Relaxed structures from a DFT study of Ta on Rh's site at the intrinsic stacking fault on (111) in Rh (Fm-3m)

They can include metastable forms and reference structures, such as a clean host or a free molecule. Learned potentials proposed many of the starting structures, and made any amorphous part.

A guest at one site (Rh131Ta), relaxed in r2SCAN:
132
Lattice="8.0634 -4.6554 0 0 9.3109 0 0 0 24.1441" pbc="T T T"
Rh 5.375 -3.103 2.187
Rh 1.344 -0.775 2.19
Rh 4.035 -0.778 2.193
Rh 6.719 -0.775 2.187
Rh 0 1.552 2.19
Rh 2.687 1.552 2.19
Rh 5.376 1.552 2.187
Rh 1.344 3.883 2.193
Rh 4.032 3.88 2.187
Rh 6.717 3.878 2.193
Rh 0 6.207 2.187
Rh 2.688 6.207 2.187
Rh 6.721 -3.88 4.381
Rh 2.687 -1.55 4.381
Rh 5.375 -1.551 4.381
Rh 1.344 0.776 4.391
Rh 4.03 0.776 4.381
Rh 6.72 0.776 4.383
Rh 0.001 3.102 4.381
Rh 2.687 3.102 4.381
Rh 5.377 3.104 4.381
Rh 1.344 5.43 4.381
Rh 4.032 5.431 4.383
Rh 0.001 7.761 4.381
Rh 6.703 -2.318 6.553
Rh 0.001 0.001 6.586
Rh 2.686 0.001 6.586
Rh 5.372 0.004 6.582
Rh 8.062 -0.005 6.582
Rh 1.344 2.326 6.586
Rh 4.048 2.337 6.553
Rh 6.724 2.329 6.582
Rh 2.689 4.65 6.582
Rh 5.379 4.659 6.582
Rh 1.344 6.964 6.553
Rh 4.027 6.985 6.582
Rh 5.377 -3.101 8.772
Rh 1.344 -0.77 8.788
Rh 4.032 -0.776 8.773
Rh 6.718 -0.778 8.772
Rh 0.005 1.549 8.788
Rh 2.682 1.549 8.788
Rh 5.374 1.554 8.772
Rh 1.344 3.88 8.773
Rh 4.033 3.877 8.772
Rh 6.719 3.879 8.773
Rh 0.003 6.207 8.772
Rh 2.685 6.207 8.772
Rh 2.693 -1.55 10.965
Rh 5.378 -1.553 10.965
Ta 1.344 0.776 11.005
Rh 4.033 0.771 10.965
Rh 6.72 0.776 10.967
Rh 0.004 3.107 10.965
Rh 2.684 3.107 10.965
Rh 5.373 3.102 10.965
Rh 8.058 3.105 10.965
Rh 1.344 5.434 10.965
Rh 4.032 5.431 10.967
Rh 6.718 5.426 10.965
Rh 8.043 -3.092 13.166
Rh 4.035 -0.778 13.182
Rh 6.72 -0.773 13.179
Rh 5.378 1.55 13.179
Rh 2.709 1.564 13.166
Rh 8.061 1.551 13.179
Rh 1.344 3.883 13.182
Rh 4.031 3.882 13.179
Rh 6.716 3.878 13.182
Rh 2.691 6.206 13.179
Rh 5.374 6.205 13.179
Rh 1.344 8.511 13.166
Rh 5.38 -1.554 15.37
Rh 2.693 -1.548 15.373
Rh 1.344 0.776 15.363
Rh 4.031 0.77 15.373
Rh 6.72 0.776 15.371
Rh 0.006 3.107 15.373
Rh 2.682 3.107 15.373
Rh 5.372 3.101 15.37
Rh 8.058 3.107 15.373
Rh 1.344 5.436 15.37
Rh 4.032 5.431 15.371
Rh 6.72 5.425 15.373
Rh 4.033 -2.328 17.562
Rh 6.719 -2.328 17.561
Rh 0.001 0 17.558
Rh 2.687 0 17.558
Rh 5.377 -0.001 17.562
Rh 1.344 2.327 17.558
Rh 4.032 2.328 17.561
Rh 6.718 2.327 17.562
Rh 0 4.657 17.562
Rh 2.687 4.657 17.562
Rh 5.374 4.654 17.562
Rh 1.344 6.983 17.561
Rh 5.375 -3.103 19.755
Rh 1.344 -0.775 19.756
Rh 4.031 -0.776 19.757
Rh 6.719 -0.776 19.755
Rh 0.001 1.552 19.756
Rh 2.687 1.552 19.756
Rh 5.376 1.552 19.755
Rh 1.344 3.879 19.757
Rh 4.032 3.88 19.755
Rh 6.72 3.88 19.757
Rh 0 6.207 19.755
Rh 2.688 6.207 19.755
Rh 6.719 -3.879 21.949
Rh 2.688 -1.552 21.949
Rh 5.375 -1.552 21.949
Rh 1.344 0.776 21.947
Rh 4.032 0.776 21.949
Rh 6.72 0.776 21.949
Rh 0 3.104 21.949
Rh 2.688 3.104 21.949
Rh 5.376 3.104 21.949
Rh 1.344 5.431 21.949
Rh 4.032 5.431 21.949
Rh 0 7.759 21.949
Rh 4.032 -2.327 24.141
Rh 6.72 -2.328 24.141
Rh 0.001 0 24.142
Rh 2.687 0 24.142
Rh 5.375 0 24.141
Rh 1.344 2.327 24.142
Rh 4.031 2.327 24.141
Rh 6.719 2.328 24.141
Rh 0 4.655 24.141
Rh 2.687 4.655 24.141
Rh 5.376 4.655 24.141
Rh 1.344 6.984 24.141

A guest at one site (Rh131Ta), relaxed in r2SCAN:
132
Lattice="8.0634 -4.6554 0 0 9.3109 0 0 0 24.1441" pbc="T T T"
Rh 5.377 -0.001 -0.002
Rh 2.688 4.657 -0.002
Rh 8.062 4.654 -0.002
Rh 5.376 -3.104 2.188
Rh 1.344 -0.775 2.185
Rh 4.032 -0.775 2.185
Rh 6.719 -0.775 2.188
Rh 0.001 1.552 2.185
Rh 2.688 1.552 2.193
Rh 5.375 1.552 2.185
Rh 1.344 3.879 2.185
Rh 4.031 3.879 2.185
Rh 6.72 3.88 2.188
Rh 0 6.207 2.188
Rh 2.688 6.206 2.188
Rh 6.724 -3.876 4.385
Rh 5.37 -1.55 4.385
Rh 8.05 -1.544 4.358
Rh 1.346 0.777 4.384
Rh 4.03 0.777 4.384
Rh 6.715 0.78 4.385
Rh 2.688 3.102 4.384
Rh 5.389 3.112 4.358
Rh 1.343 5.426 4.385
Rh 4.033 5.426 4.385
Rh 2.688 7.743 4.358
Rh 0.006 7.761 4.385
Rh 6.717 -2.324 6.581
Rh -0.001 0 6.583
Rh 2.688 0.001 6.581
Rh 5.376 0 6.583
Rh 8.059 0.001 6.581
Rh 1.345 2.327 6.581
Rh 4.031 2.327 6.581
Rh 6.722 2.331 6.581
Rh 2.688 4.656 6.583
Rh 5.38 4.656 6.581
Rh 1.345 6.979 6.581
Rh 4.03 6.979 6.581
Rh 5.376 -3.104 8.777
Rh 1.35 -0.769 8.776
Rh 4.026 -0.769 8.776
Rh 6.72 -0.776 8.775
Rh 0.009 1.553 8.776
Ta 2.688 1.552 8.809
Rh 5.367 1.553 8.776
Rh 1.347 3.871 8.776
Rh 4.028 3.871 8.776
Rh 6.719 3.879 8.775
Rh 0 6.207 8.777
Rh 2.688 6.208 8.775
Rh 2.688 -1.552 10.971
Rh 5.377 -1.555 10.966
Rh 1.327 0.766 10.972
Rh 4.049 0.766 10.972
Rh 6.723 0.776 10.966
Rh 0 3.104 10.971
Rh 2.688 3.123 10.972
Rh 5.376 3.104 10.971
Rh 8.062 3.101 10.966
Rh 1.342 5.434 10.966
Rh 4.034 5.434 10.966
Rh 6.717 5.432 10.966
Rh 5.376 -3.104 13.18
Rh 8.059 -3.099 13.185
Rh 4.03 -0.782 13.185
Rh 6.718 -0.775 13.18
Rh 2.688 1.552 13.176
Rh 5.381 1.556 13.185
Rh 1.338 3.882 13.185
Rh 4.038 3.882 13.185
Rh 6.722 3.881 13.18
Rh 0 6.207 13.18
Rh 2.688 6.205 13.18
Rh 1.345 8.529 13.185
Rh 6.72 -3.878 15.367
Rh 5.374 -1.552 15.367
Rh 8.062 -1.551 15.377
Rh 1.345 0.776 15.366
Rh 4.031 0.776 15.366
Rh 6.719 0.777 15.367
Rh 2.688 3.103 15.366
Rh 5.377 3.104 15.377
Rh 1.343 5.43 15.367
Rh 4.032 5.43 15.367
Rh 0.002 7.759 15.367
Rh 2.688 7.757 15.377
Rh 4.032 -2.327 17.559
Rh 6.72 -2.328 17.559
Rh 0 0 17.558
Rh 2.688 0.001 17.56
Rh 5.375 0 17.558
Rh 1.344 2.327 17.56
Rh 4.031 2.327 17.56
Rh 6.719 2.327 17.559
Rh 0.001 4.656 17.559
Rh 2.688 4.655 17.558
Rh 5.375 4.656 17.559
Rh 1.344 6.984 17.559
Rh 5.376 -3.104 19.754
Rh 1.344 -0.776 19.755
Rh 4.032 -0.776 19.755
Rh 6.719 -0.776 19.756
Rh 0 1.552 19.755
Rh 2.688 1.552 19.754
Rh 5.376 1.552 19.755
Rh 1.344 3.879 19.755
Rh 4.032 3.879 19.755
Rh 6.72 3.88 19.756
Rh 0 6.207 19.754
Rh 2.688 6.207 19.756
Rh 6.72 -3.879 21.948
Rh 2.688 -1.551 21.947
Rh 5.375 -1.552 21.948
Rh 1.344 0.776 21.946
Rh 4.031 0.776 21.946
Rh 6.719 0.776 21.948
Rh 0.001 3.103 21.947
Rh 2.688 3.103 21.946
Rh 5.375 3.103 21.947
Rh 1.344 5.431 21.948
Rh 4.032 5.431 21.948
Rh 0 7.759 21.948
Rh 4.032 -2.328 24.138
Rh 6.719 -2.327 24.138
Rh 2.688 0.001 24.14
Rh 1.345 2.327 24.14
Rh 4.031 2.327 24.14
Rh 6.72 2.328 24.138
Rh 0 4.656 24.138
Rh 5.376 4.656 24.138
Rh 1.344 6.983 24.138

A guest at one site (Rh131Ta), relaxed in r2SCAN:
132
Lattice="8.0634 -4.6554 0 0 9.3109 0 0 0 24.1441" pbc="T T T"
Rh 0 0 -0.001
Rh 5.36 -3.095 2.163
Rh 1.342 -0.775 2.187
Rh 4.027 -0.771 2.19
Rh 6.718 -0.782 2.19
Rh 0 1.55 2.187
Rh 2.703 1.561 2.163
Rh 5.382 1.553 2.19
Rh 1.346 3.873 2.19
Rh 4.036 3.884 2.19
Rh 6.721 3.88 2.187
Rh 0 6.19 2.163
Rh 2.682 6.209 2.19
Rh 6.72 -3.88 4.382
Rh 2.689 -1.552 4.385
Rh 5.372 -1.552 4.384
Rh 1.344 0.776 4.382
Rh 4.033 0.779 4.384
Rh 6.722 0.773 4.384
Rh 0 3.105 4.385
Rh 2.692 3.103 4.384
Rh 5.375 3.103 4.385
Rh 1.342 5.428 4.384
Rh 4.03 5.435 4.384
Rh 0 7.759 4.382
Rh 4.031 -2.327 6.584
Rh 6.722 -2.333 6.584
Ta 0 0 6.579
Rh 2.682 0.001 6.584
Rh 5.376 0 6.584
Rh 1.341 2.322 6.584
Rh 4.033 2.328 6.584
Rh 6.723 2.333 6.584
Rh 0 4.654 6.584
Rh 2.688 4.655 6.584
Rh 5.382 4.656 6.584
Rh 1.34 6.988 6.584
Rh 5.374 -3.103 8.777
Rh 1.339 -0.773 8.779
Rh 4.033 -0.779 8.778
Rh 6.722 -0.773 8.778
Rh 0 1.546 8.779
Rh 2.69 1.553 8.777
Rh 5.372 1.553 8.778
Rh 1.341 3.882 8.778
Rh 4.031 3.876 8.778
Rh 6.725 3.883 8.779
Rh 0 6.205 8.777
Rh 2.691 6.208 8.778
Rh 6.72 -3.88 10.97
Rh 2.702 -1.56 10.998
Rh 5.38 -1.552 10.967
Rh 1.344 0.776 10.97
Rh 4.029 0.772 10.967
Rh 6.718 0.78 10.967
Rh 0 3.12 10.998
Rh 2.683 3.103 10.967
Rh 5.362 3.096 10.998
Rh 1.346 5.435 10.967
Rh 4.034 5.428 10.967
Rh 0 7.759 10.97
Rh 5.373 -3.102 13.181
Rh 1.345 -0.777 13.178
Rh 4.032 -0.775 13.183
Rh 6.719 -0.776 13.183
Rh 0 1.553 13.178
Rh 2.69 1.553 13.181
Rh 5.376 1.551 13.183
Rh 1.345 3.88 13.183
Rh 4.031 3.88 13.183
Rh 6.718 3.879 13.178
Rh 0 6.204 13.181
Rh 2.688 6.206 13.183
Rh 6.72 -3.88 15.366
Rh 2.688 -1.552 15.37
Rh 5.376 -1.552 15.369
Rh 1.343 0.775 15.366
Rh 4.031 0.775 15.369
Rh 6.719 0.777 15.369
Rh 0 3.104 15.37
Rh 2.687 3.104 15.369
Rh 5.375 3.103 15.37
Rh 1.344 5.432 15.369
Rh 4.032 5.431 15.369
Rh 0 7.76 15.366
Rh 4.032 -2.328 17.559
Rh 6.72 -2.329 17.559
Rh 0 0 17.555
Rh 2.687 0 17.559
Rh 5.376 0 17.557
Rh 1.344 2.327 17.559
Rh 4.032 2.328 17.559
Rh 6.72 2.328 17.559
Rh 0 4.655 17.559
Rh 2.688 4.655 17.557
Rh 5.376 4.656 17.559
Rh 1.343 6.984 17.559
Rh 5.376 -3.104 19.753
Rh 1.344 -0.776 19.752
Rh 4.032 -0.776 19.754
Rh 6.72 -0.776 19.754
Rh 0 1.551 19.752
Rh 2.688 1.552 19.753
Rh 5.376 1.552 19.754
Rh 1.344 3.879 19.754
Rh 4.032 3.88 19.754
Rh 6.72 3.88 19.752
Rh 0 6.207 19.753
Rh 2.688 6.207 19.754
Rh 6.721 -3.88 21.946
Rh 2.689 -1.553 21.949
Rh 5.375 -1.552 21.944
Rh 1.343 0.775 21.946
Rh 4.032 0.776 21.944
Rh 6.72 0.775 21.944
Rh 0 3.105 21.949
Rh 2.688 3.104 21.944
Rh 5.374 3.103 21.949
Rh 1.344 5.431 21.944
Rh 4.031 5.432 21.944
Rh 0 7.76 21.946
Rh 4.03 -2.327 24.137
Rh 6.72 -2.328 24.134
Rh 2.687 0 24.134
Rh 5.376 0 24.138
Rh 1.344 2.327 24.134
Rh 4.033 2.329 24.137
Rh 6.72 2.328 24.134
Rh 0 4.653 24.137
Rh 2.688 4.655 24.138
Rh 5.376 4.655 24.134
Rh 1.344 6.984 24.134

A guest at one site (Rh131Ta), relaxed in r2SCAN:
132
Lattice="8.0634 -4.6554 0 0 9.3109 0 0 0 24.1441" pbc="T T T"
Rh 5.376 -3.104 2.192
Rh 1.347 -0.77 2.192
Rh 4.028 -0.77 2.192
Rh 6.72 -0.776 2.192
Rh 0.007 1.552 2.192
Ta 2.688 1.552 2.192
Rh 5.369 1.552 2.192
Rh 1.347 3.874 2.192
Rh 4.028 3.874 2.192
Rh 6.719 3.879 2.192
Rh 0 6.207 2.192
Rh 2.688 6.208 2.192
Rh 5.38 -1.552 4.39
Rh 8.063 -1.551 4.388
Rh 1.345 0.776 4.391
Rh 4.031 0.776 4.391
Rh 6.721 0.772 4.39
Rh 2.688 3.103 4.391
Rh 5.377 3.104 4.388
Rh 8.059 3.104 4.39
Rh 1.346 5.435 4.39
Rh 4.029 5.435 4.39
Rh 6.718 5.428 4.39
Rh 2.688 7.758 4.388
Rh 4.033 -2.321 6.587
Rh 6.724 -2.332 6.587
Rh 2.688 0.001 6.588
Rh 5.391 -0.009 6.615
Rh 1.345 2.327 6.588
Rh 4.03 2.327 6.588
Rh 6.715 2.323 6.587
Rh 8.048 4.647 6.615
Rh 0.006 4.654 6.587
Rh 2.688 4.673 6.615
Rh 5.369 4.654 6.587
Rh 1.342 6.99 6.587
Rh 5.376 -3.104 8.78
Rh 1.344 -0.776 8.784
Rh 4.031 -0.776 8.784
Rh 6.722 -0.777 8.782
Rh 0.001 1.552 8.784
Rh 2.688 1.552 8.775
Rh 5.375 1.552 8.784
Rh 1.344 3.879 8.784
Rh 4.032 3.879 8.784
Rh 6.717 3.878 8.782
Rh 0 6.207 8.78
Rh 2.688 6.21 8.782
Rh 6.72 -3.88 10.971
Rh 5.376 -1.552 10.971
Rh 8.062 -1.551 10.965
Rh 1.345 0.776 10.967
Rh 4.031 0.776 10.967
Rh 6.719 0.776 10.971
Rh 2.688 3.102 10.967
Rh 5.377 3.104 10.965
Rh 1.344 5.431 10.971
Rh 4.032 5.431 10.971
Rh 0 7.759 10.971
Rh 2.688 7.758 10.965
Rh 5.376 -3.104 13.175
Rh 1.344 -0.776 13.176
Rh 4.032 -0.776 13.176
Rh 6.719 -0.776 13.178
Rh 0 1.552 13.176
Rh 2.688 1.552 13.172
Rh 5.376 1.552 13.176
Rh 1.344 3.88 13.176
Rh 4.032 3.88 13.176
Rh 6.72 3.88 13.178
Rh 0 6.207 13.175
Rh 2.688 6.207 13.178
Rh 6.72 -3.88 15.365
Rh 2.688 -1.552 15.363
Rh 5.376 -1.552 15.365
Rh 1.344 0.776 15.362
Rh 4.031 0.776 15.362
Rh 6.72 0.776 15.365
Rh 0 3.104 15.363
Rh 2.688 3.103 15.362
Rh 5.376 3.104 15.363
Rh 1.344 5.431 15.365
Rh 4.032 5.431 15.365
Rh 0 7.759 15.365
Rh 4.031 -2.328 17.552
Rh 6.719 -2.327 17.552
Rh 2.688 0.001 17.553
Rh 5.377 -0.001 17.557
Rh 1.344 2.327 17.553
Rh 4.031 2.327 17.553
Rh 6.72 2.328 17.552
Rh -0.001 4.655 17.552
Rh 2.688 4.657 17.557
Rh 5.376 4.655 17.552
Rh 8.062 4.655 17.557
Rh 1.344 6.983 17.552
Rh 5.376 -3.104 19.75
Rh 1.344 -0.776 19.746
Rh 4.031 -0.776 19.746
Rh 6.717 -0.775 19.748
Rh 0 1.552 19.746
Rh 5.375 1.552 19.746
Rh 1.344 3.879 19.746
Rh 4.032 3.879 19.746
Rh 6.722 3.881 19.748
Rh 0 6.207 19.75
Rh 2.688 6.205 19.748
Rh 2.688 1.552 19.755
Rh 6.724 -3.875 21.946
Rh 5.37 -1.55 21.946
Rh 8.048 -1.543 21.918
Rh 1.346 0.777 21.945
Rh 4.03 0.777 21.945
Rh 6.715 0.78 21.946
Rh 2.688 3.101 21.945
Rh 5.391 3.112 21.918
Rh 1.343 5.425 21.946
Rh 4.033 5.425 21.946
Rh 2.688 7.742 21.918
Rh 0.006 7.761 21.946
Rh 6.718 -2.325 24.139
Rh 2.688 0 24.139
Rh 5.377 -0.001 24.141
Rh 8.06 0 24.139
Rh 1.344 2.328 24.139
Rh 4.031 2.328 24.139
Rh 6.721 2.331 24.139
Rh 2.688 4.657 24.141
Rh 5.379 4.655 24.139
Rh 8.063 4.655 24.141
Rh 1.346 6.98 24.139
Rh 4.03 6.98 24.139

A guest at one site (Rh131Ta), relaxed in r2SCAN:
132
Lattice="8.0634 -4.6554 0 0 9.3109 0 0 0 24.1441" pbc="T T T"
Rh 4.032 -2.328 -0.002
Rh 6.723 -2.333 -0.002
Ta 0 0 -0.002
Rh 2.681 0 -0.002
Rh 5.376 0 -0.002
Rh 1.341 2.322 -0.002
Rh 4.032 2.328 -0.002
Rh 6.723 2.333 -0.002
Rh 0 4.655 -0.002
Rh 2.688 4.655 -0.002
Rh 5.382 4.655 -0.002
Rh 1.341 6.989 -0.002
Rh 5.375 -3.103 2.193
Rh 1.343 -0.775 2.197
Rh 4.033 -0.779 2.195
Rh 6.722 -0.773 2.195
Rh 0 1.551 2.197
Rh 2.689 1.552 2.193
Rh 5.372 1.553 2.195
Rh 1.341 3.882 2.195
Rh 4.031 3.876 2.195
Rh 6.721 3.88 2.197
Rh 0 6.206 2.193
Rh 2.691 6.208 2.195
Rh 6.721 -3.88 4.391
Rh 2.704 -1.561 4.417
Rh 5.382 -1.554 4.389
Rh 1.343 0.775 4.391
Rh 4.027 0.771 4.389
Rh 6.718 0.782 4.389
Rh 0 3.123 4.417
Rh 2.682 3.102 4.389
Rh 5.359 3.094 4.417
Rh 1.345 5.438 4.389
Rh 4.037 5.427 4.389
Rh 0 7.761 4.391
Rh 4.033 -2.328 6.59
Rh 6.72 -2.328 6.592
Rh 0 0 6.583
Rh 2.687 0 6.592
Rh 5.376 0 6.588
Rh 1.343 2.327 6.592
Rh 4.031 2.327 6.59
Rh 6.72 2.328 6.592
Rh 0 4.657 6.59
Rh 2.688 4.655 6.588
Rh 5.376 4.655 6.592
Rh 1.344 6.984 6.592
Rh 5.373 -3.102 8.776
Rh 1.343 -0.775 8.779
Rh 4.032 -0.776 8.781
Rh 6.72 -0.775 8.781
Rh 0 1.551 8.779
Rh 2.69 1.553 8.776
Rh 5.375 1.551 8.781
Rh 1.344 3.88 8.781
Rh 4.031 3.879 8.781
Rh 6.72 3.88 8.779
Rh 0 6.205 8.776
Rh 2.688 6.207 8.781
Rh 6.72 -3.88 10.966
Rh 2.687 -1.551 10.967
Rh 5.376 -1.552 10.966
Rh 1.343 0.775 10.966
Rh 4.031 0.776 10.966
Rh 6.72 0.776 10.966
Rh 0 3.102 10.967
Rh 2.688 3.103 10.966
Rh 5.377 3.104 10.967
Rh 1.344 5.432 10.966
Rh 4.032 5.431 10.966
Rh 0 7.76 10.966
Rh 5.377 -3.104 13.174
Rh 1.343 -0.775 13.175
Rh 4.031 -0.776 13.175
Rh 6.72 -0.776 13.175
Rh 0 1.551 13.175
Rh 2.687 1.551 13.174
Rh 5.376 1.552 13.175
Rh 1.344 3.879 13.175
Rh 4.032 3.88 13.175
Rh 6.72 3.88 13.175
Rh 0 6.208 13.174
Rh 2.688 6.208 13.175
Rh 6.72 -3.88 15.362
Rh 2.69 -1.553 15.365
Rh 5.375 -1.551 15.36
Rh 1.343 0.775 15.362
Rh 4.032 0.776 15.36
Rh 6.72 0.775 15.36
Rh 0 3.106 15.365
Rh 2.688 3.104 15.36
Rh 5.373 3.102 15.365
Rh 1.344 5.431 15.36
Rh 4.031 5.432 15.36
Rh 0 7.76 15.362
Rh 6.72 -2.328 17.549
Rh 2.687 0 17.549
Rh 1.344 2.327 17.549
Rh 6.72 2.328 17.549
Rh 5.376 4.656 17.549
Rh 1.343 6.984 17.549
Rh 4.031 -2.327 17.551
Rh 0 0 17.558
Rh 5.376 0 17.553
Rh 4.033 2.328 17.551
Rh 0 4.654 17.551
Rh 2.688 4.655 17.553
Rh 5.359 -3.094 19.724
Rh 1.343 -0.775 19.75
Rh 0 1.55 19.75
Rh 2.704 1.561 19.724
Rh 6.721 3.88 19.75
Rh 0 6.188 19.724
Rh 4.027 -0.771 19.752
Rh 6.718 -0.782 19.752
Rh 5.382 1.554 19.752
Rh 1.345 3.873 19.752
Rh 4.037 3.884 19.752
Rh 2.682 6.209 19.752
Rh 6.721 -3.88 21.944
Rh 2.689 -1.552 21.947
Rh 5.372 -1.553 21.945
Rh 1.343 0.775 21.944
Rh 4.033 0.779 21.945
Rh 6.722 0.773 21.945
Rh 0 3.105 21.947
Rh 2.691 3.103 21.945
Rh 5.375 3.103 21.947
Rh 1.341 5.429 21.945
Rh 4.031 5.435 21.945
Rh 0 7.76 21.944
